Relaxed structures: Zr2VFe3

In Zr2VFe3, every V atom was replaced by Ti or Cr. Each began in the structure of Zr2VFe3, and the atoms and the lattice relaxed within its symmetry.

Zr2TiFe3 (R-3m), spin-polarized, relaxed in PBEsol (our DFT code):
{"group": "R-3m", "cell": {"a": 5.047, "c": 11.944}, "sites": [["Fe", "9d", 0, 0.5, 0.5], ["Ti", "3a", 0, 0, 0], ["Zr", "6c", 0, 0, 0.3765]]}

Zr2CrFe3 (R-3m), spin-polarized, not the ground state, relaxed in PBEsol (our DFT code):
{"group": "R-3m", "cell": {"a": 4.99, "c": 11.401}, "sites": [["Cr", "3a", 0, 0, 0], ["Fe", "9d", 0, 0.5, 0.5], ["Zr", "6c", 0, 0, 0.3741]]}

Zr2CrFe3 (R-3m), spin-polarized, not the ground state, relaxed in LDA (VASP) (doubtful):
{"group": "R-3m", "cell": {"a": 4.987, "c": 11.033}, "sites": [["Cr", "3a", 0, 0, 0], ["Fe", "9d", 0, 0.5, 0.5], ["Zr", "6c", 0, 0, 0.3733]]}

Zr2CrFe3 (R-3m), spin-polarized, not the ground state, relaxed in HSE06 (our DFT code) (doubtful):
{"group": "R-3m", "cell": {"a": 5.144, "c": 13.11}, "sites": [["Cr", "3a", 0, 0, 0], ["Fe", "9d", 0, 0.5, 0.5], ["Zr", "6c", 0, 0, 0.3744]]}
